Relaxed point defects in SiC (P3m1)

Each is one defect in a periodic cell, named by the atoms that it adds and removes. Nearby atoms may have rearranged, and its site needn't be the most stable one. Unless it was free, the lattice is the bulk crystal's, which may come from another functional.

One interstitial Na atom (C90NaSi90, charge -1), relaxed in r2SCAN:
181
Lattice="9.2341 0 0 4.6171 7.997 0 0 0 25.182" pbc="T T T"
Si 7.693 2.648 0.004
Si 6.147 5.321 0.006
Si 9.241 5.325 0.01
Si 12.312 5.359 0.029
Si 10.806 7.968 0.029
Si 13.816 7.967 0.026
Si 4.706 2.707 0.087
Si 10.686 2.717 0.088
Si 7.698 7.883 0.086
C 6.161 0.001 1.92
C 9.227 0.002 1.918
C 4.628 2.677 1.939
C 7.695 2.672 1.899
C 10.76 2.679 1.939
C 6.157 5.338 1.9
C 9.232 5.337 1.902
C 12.311 5.346 1.919
C 7.695 7.987 1.937
Si 3.079 1.787 2.522
Si 6.168 1.782 2.537
Si 9.226 1.783 2.538
Si 4.62 4.465 2.535
Si 7.697 4.453 2.525
Si 10.772 4.466 2.537
Si 6.15 7.113 2.54
Si 9.243 7.111 2.54
Si 12.313 7.12 2.546
C 3.082 1.806 4.42
C 6.163 1.803 4.434
C 9.235 1.802 4.433
C 4.621 4.475 4.431
C 7.699 4.47 4.427
C 10.778 4.475 4.433
C 6.156 7.135 4.435
C 9.242 7.135 4.436
C 12.317 7.136 4.442
Si 3.079 0.024 5.04
Si 4.618 2.69 5.039
Si 7.696 2.69 5.047
Si 10.774 2.689 5.04
Si 6.157 5.354 5.047
Si 9.235 5.353 5.047
Si 6.159 0.024 5.052
Si 9.234 0.023 5.053
Si 12.314 5.355 5.052
C 3.079 0.015 6.93
C 6.156 0.015 6.94
C 9.234 0.015 6.941
C 4.618 2.681 6.929
C 7.695 2.683 6.936
C 10.773 2.682 6.93
C 6.158 5.345 6.936
C 9.233 5.346 6.936
C 12.312 5.346 6.94
Si 1.539 0.902 7.558
Si 4.613 0.903 7.559
Si 7.693 0.903 7.563
Si 3.076 3.564 7.558
Si 6.152 3.566 7.561
Si 9.233 3.566 7.561
Si 4.616 6.231 7.563
Si 7.693 6.234 7.561
Si 10.77 6.231 7.563
C 1.535 0.896 9.45
C 4.613 0.896 9.451
C 7.691 0.897 9.454
C 3.074 3.563 9.451
C 6.153 3.563 9.453
C 9.23 3.563 9.453
C 4.614 6.228 9.455
C 7.691 6.228 9.453
C 10.769 6.228 9.455
Si 3.077 0.011 10.072
Si 6.154 0.011 10.075
Si 9.234 0.011 10.074
Si 4.616 2.676 10.071
Si 7.694 2.677 10.075
Si 10.773 2.676 10.071
Si 6.155 5.342 10.076
Si 9.233 5.342 10.077
Si 12.311 5.341 10.074
C 3.078 0.011 11.955
C 6.156 0.011 11.957
C 9.234 0.011 11.956
C 4.617 2.677 11.954
C 7.695 2.677 11.958
C 10.773 2.677 11.954
C 6.156 5.343 11.958
C 9.234 5.343 11.959
C 12.312 5.343 11.956
Si 3.081 1.79 12.587
Si 6.158 1.79 12.589
Si 9.238 1.79 12.589
Si 4.619 4.455 12.588
Si 7.698 4.455 12.59
Si 10.776 4.454 12.589
Si 6.159 7.122 12.589
Si 9.236 7.122 12.59
Si 12.315 7.121 12.589
C 3.083 1.789 14.474
C 6.162 1.79 14.475
C 9.238 1.789 14.475
C 4.623 4.455 14.475
C 7.699 4.455 14.478
C 10.777 4.455 14.476
C 6.161 7.119 14.476
C 9.238 7.119 14.477
C 12.317 7.12 14.474
Si 3.079 0.009 15.102
Si 6.158 0.009 15.1
Si 9.236 0.009 15.1
Si 4.619 2.674 15.102
Si 7.697 2.674 15.105
Si 10.775 2.674 15.102
Si 6.158 5.34 15.105
Si 9.236 5.339 15.105
Si 12.314 5.34 15.099
C 3.078 0.001 16.982
C 6.156 0.001 16.977
C 9.233 0.001 16.978
C 4.617 2.669 16.981
C 7.694 2.668 16.985
C 10.773 2.669 16.982
C 6.155 5.334 16.985
C 9.234 5.334 16.985
C 12.312 5.336 16.977
Si 1.533 0.886 17.6
Si 4.618 0.886 17.601
Si 7.692 0.885 17.604
Si 3.076 3.558 17.602
Si 6.153 3.554 17.609
Si 9.232 3.553 17.607
Si 4.612 6.22 17.606
Si 7.692 6.219 17.609
Si 10.773 6.22 17.605
C 1.526 0.872 19.484
C 4.621 0.872 19.484
C 7.69 0.872 19.488
C 6.155 3.543 19.496
C 9.225 3.544 19.493
C 3.072 3.552 19.486
C 4.609 6.211 19.49
C 7.69 6.203 19.496
C 10.771 6.211 19.49
Si 3.071 1.757 20.074
Si 6.158 1.76 20.116
Si 9.219 1.76 20.115
Si 4.616 4.431 20.113
Si 7.688 4.422 20.139
Si 10.758 4.431 20.112
Si 6.148 7.082 20.116
Si 9.228 7.081 20.116
Si 12.306 7.09 20.132
C 3.07 1.728 21.927
C 6.174 1.737 22.01
C 9.202 1.74 22.01
C 4.627 4.421 22.007
C 7.685 4.396 22.036
C 10.744 4.42 22.007
C 6.143 7.033 22.01
C 9.232 7.032 22.011
C 12.304 7.063 22.031
Si 1.442 0.793 22.585
Si 4.703 0.791 22.581
Si 3.07 3.631 22.576
Si 7.692 0.849 22.669
Si 6.151 3.517 22.667
Si 9.224 3.518 22.665
Si 4.61 6.186 22.672
Si 7.688 6.175 22.669
Si 10.771 6.185 22.671
Na 3.074 1.761 23.912
C 1.465 0.831 24.594
C 4.688 0.828 24.592
C 7.691 0.872 24.557
C 3.072 3.626 24.594
C 6.177 3.552 24.556
C 9.208 3.553 24.556
C 4.613 6.206 24.559
C 7.692 6.175 24.562
C 10.772 6.206 24.559

One interstitial Zn atom (C90Si90Zn, charge +2), relaxed in r2SCAN:
181
Lattice="9.2341 0 0 4.6171 7.997 0 0 0 25.182" pbc="T T T"
Si 0.001 0.001 0.019
Si 3.079 0.001 0.017
Si 6.156 0.001 0.019
Si 1.54 2.666 0.017
Si 4.617 2.666 0.017
Si 7.695 2.666 0.02
Si 3.078 5.332 0.019
Si 6.156 5.332 0.02
Si 9.235 5.333 0.02
C 0.002 0.002 1.896
C 3.081 0.002 1.895
C 6.159 0.002 1.896
C 1.541 2.668 1.895
C 4.62 2.668 1.895
C 7.698 2.668 1.897
C 3.08 5.334 1.896
C 6.158 5.334 1.897
C 9.237 5.334 1.897
Si 3.083 1.781 2.523
Si 6.16 1.781 2.524
Si 9.239 1.781 2.524
Si 4.621 4.447 2.524
Si 7.7 4.447 2.525
Si 10.778 4.447 2.524
Si 6.161 7.113 2.524
Si 9.239 7.113 2.524
Si 12.317 7.113 2.525
C 3.083 1.782 4.413
C 6.162 1.782 4.414
C 9.24 1.782 4.414
C 4.623 4.448 4.414
C 7.701 4.448 4.415
C 10.779 4.448 4.415
C 6.162 7.113 4.415
C 9.24 7.113 4.415
C 12.318 7.113 4.416
Si 0.003 0.003 5.03
Si 3.081 0.003 5.029
Si 6.158 0.003 5.03
Si 1.542 2.668 5.029
Si 4.619 2.668 5.028
Si 7.698 2.668 5.03
Si 3.081 5.333 5.03
Si 6.159 5.334 5.029
Si 9.237 5.334 5.03
C 0.002 0.002 6.921
C 3.08 0.002 6.92
C 6.158 0.002 6.92
C 1.541 2.667 6.92
C 4.619 2.667 6.919
C 7.697 2.667 6.92
C 3.08 5.333 6.92
C 6.158 5.333 6.919
C 9.236 5.333 6.92
Si 1.539 0.888 7.537
Si 4.616 0.888 7.536
Si 7.694 0.888 7.537
Si 3.078 3.553 7.536
Si 6.155 3.553 7.535
Si 9.233 3.553 7.535
Si 4.616 6.219 7.537
Si 7.694 6.219 7.535
Si 10.773 6.219 7.537
C 1.536 0.886 9.441
C 4.615 0.886 9.441
C 7.693 0.887 9.44
C 3.076 3.553 9.441
C 6.155 3.553 9.438
C 9.231 3.553 9.437
C 4.615 6.218 9.44
C 7.693 6.217 9.437
C 10.77 6.218 9.439
Si 6.159 0 10.043
Si 9.233 0 10.044
Si 4.62 2.668 10.039
Si 7.696 2.668 10.041
Si 10.771 2.668 10.039
Si 6.157 5.332 10.041
Si 9.233 5.331 10.04
Si 12.313 5.335 10.043
Si 7.696 7.995 10.039
C 6.161 -0.001 11.947
C 9.233 0 11.948
C 4.622 2.669 11.949
C 7.696 2.67 11.944
C 10.77 2.67 11.949
C 6.159 5.331 11.943
C 9.232 5.331 11.942
C 12.313 5.337 11.947
C 7.696 7.992 11.949
Si 3.081 1.78 12.516
Si 6.169 1.776 12.549
Si 9.228 1.777 12.55
Si 4.621 4.457 12.548
Si 10.776 4.459 12.547
Si 6.151 7.105 12.548
Si 9.248 7.105 12.546
Si 7.699 4.446 12.566
Si 12.317 7.113 12.57
C 3.086 1.785 14.416
C 6.188 1.772 14.463
C 9.216 1.775 14.465
C 7.701 4.448 14.482
C 4.626 4.477 14.463
C 10.775 4.481 14.461
C 6.142 7.096 14.464
C 9.266 7.094 14.461
C 12.321 7.116 14.485
Si 4.722 2.729 14.999
Si 10.672 2.737 14.998
Si 7.704 7.874 14.996
Si 0.001 0.002 15.104
Si 6.167 0 15.104
Si 7.697 2.674 15.109
Si 6.163 5.331 15.109
Si 9.232 5.332 15.109
Si 12.316 5.344 15.104
Zn 3.072 1.771 16.371
C 4.659 2.693 17.029
C 7.695 2.667 17.005
C 10.73 2.707 17.029
C 6.156 5.332 17.005
C 9.237 5.333 17.004
C 12.314 5.363 17.001
C 7.705 7.938 17.031
C 10.8 7.985 17.001
C 13.834 7.988 17.002
Si 1.433 0.826 17.745
Si 4.725 0.821 17.742
Si 7.696 0.893 17.652
Si 6.181 3.568 17.662
Si 9.201 3.571 17.664
Si 3.074 3.683 17.741
Si 4.621 6.219 17.652
Si 7.693 6.181 17.664
Si 10.769 6.218 17.653
C 7.693 0.887 19.53
C 6.154 3.552 19.535
C 9.228 3.553 19.536
C 4.615 6.218 19.53
C 7.692 6.214 19.536
C 10.769 6.217 19.53
C 1.529 0.882 19.569
C 4.623 0.88 19.568
C 3.074 3.563 19.567
Si 3.074 1.773 20.189
Si 6.164 1.779 20.195
Si 9.216 1.78 20.196
Si 4.623 4.447 20.195
Si 7.688 4.438 20.191
Si 10.756 4.447 20.195
Si 6.15 7.089 20.196
Si 9.23 7.089 20.196
Si 12.307 7.105 20.179
C 3.071 1.772 22.059
C 6.152 1.773 22.066
C 9.225 1.773 22.066
C 4.613 4.438 22.066
C 7.688 4.437 22.066
C 10.763 4.439 22.066
C 6.149 7.099 22.066
C 9.227 7.099 22.066
C 12.305 7.103 22.058
Si 1.534 0.885 22.697
Si 4.614 0.885 22.697
Si 7.691 0.884 22.701
Si 3.073 3.552 22.697
Si 6.152 3.551 22.702
Si 9.229 3.551 22.703
Si 4.611 6.217 22.701
Si 7.691 6.215 22.703
Si 10.77 6.218 22.7
C 1.536 0.887 24.569
C 4.615 0.887 24.569
C 7.693 0.886 24.573
C 3.076 3.553 24.569
C 6.154 3.553 24.573
C 9.231 3.553 24.573
C 4.614 6.219 24.572
C 7.693 6.218 24.574
C 10.772 6.219 24.572

One interstitial Zn atom (C90Si90Zn), loosely relaxed in r2SCAN:
181
Lattice="9.2341 0 0 4.6171 7.997 0 0 0 25.182" pbc="T T T"
Si 4.615 2.659 0.017
Si 7.692 2.672 0.035
Si 10.774 2.676 0.041
Si 6.165 5.318 0.033
Si 9.237 5.329 0.043
Si 12.298 5.316 0.035
Si 4.614 7.989 0.028
Si 7.709 7.986 0.041
Si 10.757 7.985 0.037
C -0.001 -0.001 1.906
C 4.617 2.666 1.902
C 7.695 2.669 1.912
C 10.773 2.67 1.916
C 6.16 5.329 1.91
C 9.233 5.331 1.92
C 12.309 5.329 1.912
C 7.699 7.995 1.915
C 10.769 7.995 1.913
Si 3.081 1.78 2.538
Si 6.158 1.781 2.537
Si 9.237 1.781 2.539
Si 4.62 4.445 2.537
Si 7.7 4.447 2.547
Si 10.772 4.446 2.547
Si 6.16 7.111 2.539
Si 9.235 7.109 2.548
Si 12.313 7.111 2.54
C 3.084 1.787 4.427
C 6.161 1.787 4.427
C 9.239 1.786 4.427
C 4.622 4.452 4.426
C 7.701 4.453 4.433
C 10.778 4.453 4.434
C 6.161 7.118 4.427
C 9.24 7.118 4.434
C 12.318 7.118 4.428
Si 3.08 0.007 5.052
Si 6.159 0.007 5.052
Si 9.237 0.007 5.05
Si 4.619 2.673 5.051
Si 7.697 2.672 5.051
Si 10.776 2.672 5.051
Si 6.158 5.339 5.052
Si 9.237 5.339 5.056
Si 12.315 5.339 5.052
C 3.08 0.009 6.933
C 6.159 0.009 6.934
C 9.236 0.009 6.932
C 4.62 2.674 6.933
C 7.697 2.673 6.933
C 10.776 2.674 6.933
C 6.158 5.339 6.933
C 9.236 5.339 6.936
C 12.315 5.339 6.934
Si 1.539 0.895 7.563
Si 4.617 0.895 7.565
Si 7.695 0.895 7.564
Si 3.078 3.56 7.564
Si 6.156 3.56 7.564
Si 9.234 3.559 7.564
Si 4.617 6.227 7.563
Si 7.694 6.226 7.563
Si 10.774 6.226 7.564
C 1.537 0.895 9.451
C 4.616 0.895 9.454
C 7.694 0.895 9.451
C 3.077 3.561 9.453
C 6.155 3.561 9.453
C 9.233 3.56 9.452
C 4.616 6.227 9.451
C 7.693 6.226 9.452
C 10.772 6.227 9.452
Si 3.078 0.009 10.075
Si 6.159 0.009 10.075
Si 9.236 0.009 10.074
Si 4.619 2.675 10.076
Si 7.696 2.674 10.075
Si 10.775 2.674 10.075
Si 6.157 5.341 10.075
Si 9.236 5.34 10.073
Si 12.315 5.341 10.075
C 3.08 0.011 11.957
C 6.16 0.011 11.957
C 9.237 0.01 11.956
C 4.62 2.676 11.959
C 7.697 2.675 11.956
C 10.776 2.675 11.957
C 6.157 5.342 11.956
C 9.237 5.342 11.955
C 12.316 5.342 11.957
Si 3.084 1.79 12.589
Si 6.161 1.79 12.591
Si 9.239 1.789 12.587
Si 4.622 4.455 12.591
Si 7.699 4.455 12.583
Si 10.78 4.456 12.583
Si 6.16 7.121 12.588
Si 9.24 7.122 12.584
Si 12.318 7.122 12.589
C 3.087 1.792 14.479
C 6.163 1.792 14.483
C 9.241 1.792 14.477
C 4.625 4.457 14.484
C 7.701 4.457 14.468
C 10.782 4.458 14.468
C 6.163 7.123 14.478
C 9.243 7.123 14.469
C 12.321 7.123 14.481
Si 3.084 0.009 15.098
Si 6.158 0.009 15.099
Si 9.241 0.014 15.101
Si 4.621 2.676 15.109
Si 7.702 2.682 15.097
Si 10.777 2.68 15.097
Si 6.167 5.343 15.099
Si 9.237 5.342 15.085
Si 12.313 5.342 15.099
C 3.086 0.002 16.981
C 6.152 0.001 16.985
C 9.237 0.008 16.991
C 4.619 2.672 17.001
C 7.699 2.681 16.983
C 10.775 2.679 16.978
C 6.167 5.337 16.987
C 9.236 5.337 16.96
C 12.306 5.336 16.987
Si 1.555 0.901 17.582
Si 4.616 0.891 17.621
Si 7.678 0.896 17.591
Si 3.076 3.557 17.62
Si 6.155 3.557 17.621
Si 9.239 3.571 17.577
Si 4.612 6.21 17.596
Si 7.712 6.221 17.578
Si 10.76 6.217 17.588
C 1.563 0.899 19.47
C 4.612 0.881 19.523
C 7.659 0.901 19.476
C 3.069 3.553 19.522
C 6.161 3.556 19.521
C 9.234 3.58 19.474
C 4.613 6.18 19.48
C 7.729 6.2 19.477
C 10.732 6.196 19.487
Si 6.211 7.049 20.042
Si 12.245 7.062 20.031
Si 3.075 1.77 20.125
Si 6.145 1.776 20.127
Si 9.217 1.835 20.052
Si 4.615 4.424 20.129
Si 7.689 4.43 20.142
Si 10.765 4.43 20.134
Si 9.228 7.098 20.134
Zn 4.612 7.971 21.336
C 3.076 1.752 22.044
C 6.122 1.756 22.042
C 4.603 4.379 22.044
C 7.687 4.413 22.046
C 10.756 4.412 22.044
C 9.221 7.077 22.045
C 9.209 1.8 22.088
C 6.181 7.029 22.083
C 12.261 7.042 22.073
Si 4.605 0.86 22.677
Si 3.062 3.528 22.678
Si 6.153 3.53 22.678
Si 9.222 3.562 22.702
Si 7.71 6.177 22.698
Si 10.742 6.18 22.694
Si 1.611 0.915 22.777
Si 7.595 0.922 22.771
Si 4.609 6.077 22.768
C 1.544 0.885 24.615
C 4.612 0.879 24.568
C 7.681 0.883 24.611
C 3.072 3.543 24.568
C 6.154 3.544 24.567
C 9.231 3.553 24.587
C 4.612 6.197 24.609
C 7.698 6.211 24.583
C 10.765 6.21 24.581

One interstitial Zn atom (C90Si90Zn, charge -2), loosely relaxed in r2SCAN:
181
Lattice="9.2341 0 0 4.6171 7.997 0 0 0 25.182" pbc="T T T"
Si 12.301 5.332 0
Si 10.771 7.982 -0.001
Zn 3.049 1.757 0.627
C 0.008 0.005 1.891
C 6.165 0.005 1.893
C 4.641 2.68 1.916
C 7.704 2.673 1.882
C 10.766 2.681 1.91
C 3.086 5.337 1.894
C 6.167 5.336 1.882
C 9.235 5.333 1.882
C 7.704 7.985 1.909
Si 6.181 1.783 2.515
Si 9.239 1.783 2.513
Si 4.633 4.465 2.514
Si 7.707 4.452 2.506
Si 10.783 4.464 2.509
Si 6.162 7.113 2.513
Si 9.256 7.11 2.51
Si 12.326 7.119 2.511
Si 3.098 1.792 2.751
C 6.19 1.802 4.427
C 9.27 1.803 4.426
C 4.65 4.47 4.426
C 7.726 4.467 4.417
C 10.806 4.469 4.424
C 6.192 7.136 4.426
C 9.267 7.133 4.424
C 12.345 7.134 4.421
C 3.118 1.807 4.55
Si 0.027 0.02 5.039
Si 6.185 0.019 5.04
Si 7.724 2.688 5.039
Si 3.105 5.354 5.04
Si 6.185 5.352 5.039
Si 9.26 5.351 5.037
Si 4.673 2.703 5.079
Si 10.78 2.704 5.074
Si 7.727 7.992 5.074
C 0.018 0.013 6.937
C 6.175 0.013 6.938
C 7.714 2.68 6.939
C 3.096 5.345 6.938
C 6.176 5.344 6.939
C 9.251 5.343 6.937
C 3.097 0.005 6.956
C 1.551 2.683 6.956
C 4.645 2.684 6.959
Si 1.551 0.897 7.569
Si 4.636 0.897 7.569
Si 7.71 0.899 7.562
Si 3.094 3.568 7.569
Si 6.178 3.568 7.574
Si 9.244 3.567 7.572
Si 4.633 6.23 7.562
Si 7.71 6.225 7.573
Si 10.787 6.229 7.561
C 1.546 0.891 9.462
C 4.626 0.891 9.462
C 7.703 0.892 9.459
C 3.086 3.557 9.462
C 6.167 3.559 9.466
C 9.24 3.558 9.465
C 4.626 6.222 9.459
C 7.703 6.22 9.465
C 10.78 6.222 9.458
Si 0.01 0.005 10.081
Si 3.088 0.004 10.081
Si 6.167 0.005 10.08
Si 1.548 2.671 10.081
Si 4.628 2.671 10.081
Si 7.706 2.671 10.085
Si 3.088 5.337 10.08
Si 6.167 5.337 10.085
Si 9.244 5.336 10.084
C 0.006 0.006 11.965
C 3.085 0.006 11.964
C 6.164 0.006 11.964
C 1.546 2.672 11.964
C 4.624 2.672 11.964
C 7.702 2.671 11.967
C 3.085 5.338 11.964
C 6.162 5.338 11.967
C 9.242 5.338 11.966
Si 3.086 1.786 12.596
Si 6.164 1.785 12.597
Si 9.243 1.785 12.597
Si 4.625 4.451 12.597
Si 7.703 4.451 12.598
Si 10.782 4.451 12.597
Si 6.164 7.117 12.597
Si 9.243 7.117 12.597
Si 12.32 7.117 12.598
C 3.08 1.787 14.481
C 6.158 1.787 14.483
C 9.237 1.787 14.484
C 4.619 4.453 14.483
C 7.698 4.453 14.484
C 10.776 4.453 14.483
C 6.159 7.119 14.484
C 9.237 7.119 14.483
C 12.314 7.118 14.485
Si 3.078 0.007 15.112
Si 6.155 0.006 15.115
Si 9.233 0.006 15.114
Si 4.615 2.671 15.112
Si 7.694 2.671 15.113
Si 10.773 2.672 15.112
Si 6.154 5.338 15.113
Si 9.234 5.338 15.113
Si 12.311 5.337 15.115
C 4.607 2.662 16.988
C 7.686 2.662 16.99
C 10.766 2.663 16.988
C 6.146 5.329 16.99
C 9.226 5.329 16.99
C 12.303 5.328 16.992
C 7.687 7.996 16.988
C 10.764 7.994 16.992
C 13.842 7.994 16.991
Si 1.527 0.883 17.618
Si 4.605 0.883 17.618
Si 7.683 0.882 17.62
Si 3.066 3.548 17.618
Si 6.141 3.547 17.614
Si 9.224 3.547 17.614
Si 4.604 6.214 17.619
Si 7.683 6.216 17.613
Si 10.762 6.214 17.619
C 1.519 0.874 19.498
C 4.597 0.874 19.5
C 7.675 0.873 19.5
C 3.058 3.54 19.5
C 6.133 3.538 19.492
C 9.217 3.539 19.49
C 4.596 6.206 19.5
C 7.676 6.209 19.49
C 10.755 6.206 19.5
Si 3.054 1.759 20.135
Si 6.133 1.758 20.133
Si 9.209 1.758 20.131
Si 4.592 4.426 20.133
Si 7.67 4.424 20.105
Si 10.75 4.426 20.133
Si 6.131 7.09 20.13
Si 9.212 7.09 20.132
Si 12.288 7.09 20.141
C 3.046 1.75 22.023
C 6.128 1.75 22.023
C 9.198 1.751 22.017
C 4.588 4.418 22.024
C 7.658 4.413 21.972
C 10.736 4.416 22.022
C 6.123 7.077 22.016
C 9.2 7.077 22.021
C 12.281 7.081 22.03
Si 1.509 0.865 22.643
Si 4.591 0.865 22.647
Si 3.051 3.531 22.649
Si 6.141 3.537 22.621
Si 9.187 3.539 22.611
Si 7.665 6.176 22.61
Si 7.668 0.864 22.667
Si 4.589 6.198 22.667
Si 10.747 6.198 22.664
C 1.507 0.865 24.523
C 4.619 0.865 24.532
C 3.063 3.559 24.534
C 6.224 3.588 24.499
C 9.127 3.591 24.484
C 7.678 6.102 24.484
C 4.604 6.206 24.55
C 10.758 6.206 24.546
C 7.681 0.876 24.55
Si 4.781 2.759 25.095
Si 10.58 2.778 25.082
Si 7.698 7.769 25.082
Si 7.684 2.644 25.176
Si 6.134 5.327 25.175
Si 9.237 5.33 25.176
Si 13.834 7.983 25.178

One interstitial Zn atom (C90Si90Zn, charge -1, atomic moments summing to 0.2 μB), loosely relaxed in r2SCAN:
181
Lattice="9.2341 0 0 4.6171 7.997 0 0 0 25.182" pbc="T T T"
Si 4.615 2.656 0.015
Si 7.695 2.67 0.035
Si 10.765 2.665 0.031
Si 6.168 5.315 0.035
Si 9.227 5.318 0.034
Si 12.298 5.314 0.034
Si 4.616 7.987 0.03
Si 7.699 7.976 0.031
Si 10.758 7.981 0.034
C 4.616 2.665 1.902
C 7.693 2.668 1.914
C 10.775 2.67 1.914
C 6.158 5.328 1.914
C 9.234 5.332 1.92
C 12.308 5.328 1.913
C 4.615 7.995 1.909
C 7.7 7.996 1.914
C 10.769 7.995 1.914
Si 3.084 1.783 2.533
Si 6.155 1.781 2.53
Si 9.235 1.781 2.527
Si 4.618 4.445 2.53
Si 7.697 4.446 2.535
Si 10.776 4.448 2.542
Si 6.158 7.111 2.527
Si 9.238 7.112 2.542
Si 12.312 7.111 2.531
C 3.085 1.793 4.428
C 6.162 1.793 4.426
C 9.241 1.794 4.425
C 4.624 4.458 4.426
C 7.702 4.459 4.43
C 10.779 4.459 4.434
C 6.163 7.125 4.425
C 9.241 7.123 4.434
C 12.319 7.124 4.427
Si 3.082 0.013 5.046
Si 6.16 0.013 5.046
Si 9.238 0.013 5.043
Si 4.621 2.678 5.045
Si 7.699 2.678 5.044
Si 10.777 2.678 5.046
Si 6.16 5.344 5.044
Si 9.238 5.344 5.05
Si 12.316 5.344 5.046
C 3.081 0.011 6.934
C 6.16 0.012 6.933
C 9.238 0.012 6.93
C 4.62 2.677 6.932
C 7.699 2.677 6.932
C 10.776 2.676 6.933
C 6.159 5.343 6.932
C 9.237 5.342 6.936
C 12.316 5.343 6.933
Si 1.54 0.897 7.561
Si 4.618 0.898 7.561
Si 7.697 0.898 7.559
Si 3.079 3.563 7.561
Si 6.157 3.563 7.559
Si 9.235 3.563 7.562
Si 4.618 6.23 7.559
Si 7.696 6.229 7.562
Si 10.774 6.229 7.561
C 7.695 0.896 9.45
C 4.617 6.228 9.45
C 1.539 0.896 9.451
C 4.617 0.896 9.452
C 3.078 3.562 9.452
C 6.156 3.562 9.45
C 9.234 3.561 9.452
C 7.695 6.228 9.452
C 10.774 6.228 9.452
Si 3.08 0.011 10.075
Si 6.16 0.011 10.075
Si 9.237 0.01 10.074
Si 4.621 2.676 10.076
Si 7.698 2.675 10.074
Si 10.776 2.675 10.075
Si 6.158 5.342 10.074
Si 9.237 5.342 10.074
Si 12.317 5.342 10.075
C 3.082 0.012 11.957
C 6.162 0.012 11.956
C 9.238 0.011 11.955
C 4.622 2.677 11.958
C 7.699 2.676 11.955
C 10.778 2.677 11.957
C 3.084 5.343 11.956
C 6.159 5.343 11.955
C 9.239 5.343 11.955
Si 3.086 1.791 12.593
Si 6.163 1.791 12.593
Si 9.24 1.79 12.59
Si 4.624 4.456 12.593
Si 7.701 4.456 12.586
Si 10.782 4.457 12.587
Si 6.162 7.122 12.59
Si 9.242 7.124 12.587
Si 12.32 7.122 12.591
C 3.089 1.793 14.479
C 6.166 1.793 14.482
C 9.243 1.792 14.476
C 4.628 4.458 14.483
C 7.703 4.457 14.467
C 10.784 4.459 14.468
C 6.165 7.123 14.476
C 9.245 7.124 14.469
C 12.324 7.125 14.479
Si 0.01 0.015 15.107
Si 3.085 0.009 15.104
Si 6.161 0.009 15.104
Si 4.623 2.677 15.113
Si 7.707 2.683 15.103
Si 10.777 2.68 15.103
Si 6.17 5.345 15.104
Si 9.238 5.342 15.092
Si 12.314 5.343 15.103
C 0.004 0.006 16.991
C 3.087 0.001 16.981
C 6.152 -0.001 16.983
C 4.62 2.671 17
C 7.701 2.68 16.983
C 10.776 2.678 16.979
C 6.17 5.335 16.985
C 9.237 5.336 16.962
C 12.305 5.334 16.984
Si 1.557 0.9 17.588
Si 4.618 0.889 17.626
Si 7.677 0.893 17.597
Si 3.077 3.556 17.625
Si 6.155 3.554 17.626
Si 9.241 3.569 17.583
Si 4.612 6.203 17.6
Si 7.712 6.221 17.585
Si 10.762 6.217 17.593
C 1.563 0.897 19.471
C 4.613 0.878 19.522
C 7.658 0.899 19.474
C 3.069 3.548 19.521
C 6.162 3.55 19.52
C 9.234 3.577 19.476
C 4.614 6.168 19.473
C 7.726 6.199 19.48
C 10.733 6.194 19.488
Si 12.252 7.061 20.03
Si 3.074 1.767 20.127
Si 6.146 1.772 20.13
Si 9.214 1.829 20.059
Si 4.615 4.42 20.13
Si 7.685 4.426 20.146
Si 10.765 4.429 20.138
Si 6.201 7.048 20.052
Si 9.227 7.095 20.138
Zn 4.604 7.968 21.345
C 3.075 1.754 22.041
C 6.114 1.756 22.044
C 4.597 4.38 22.044
C 7.68 4.412 22.047
C 10.754 4.412 22.044
C 9.218 7.078 22.044
C 9.201 1.8 22.087
C 6.179 7.029 22.084
C 12.248 7.044 22.078
Si 4.597 0.857 22.683
Si 3.056 3.524 22.683
Si 6.146 3.528 22.68
Si 9.223 3.562 22.707
Si 7.715 6.177 22.707
Si 10.73 6.177 22.702
Si 1.618 0.913 22.78
Si 7.581 0.916 22.772
Si 4.602 6.075 22.77
C 1.542 0.877 24.615
C 4.609 0.871 24.573
C 7.678 0.878 24.611
C 3.07 3.538 24.573
C 6.151 3.539 24.568
C 9.23 3.544 24.586
C 4.61 6.194 24.61
C 7.696 6.202 24.587
C 10.761 6.201 24.588
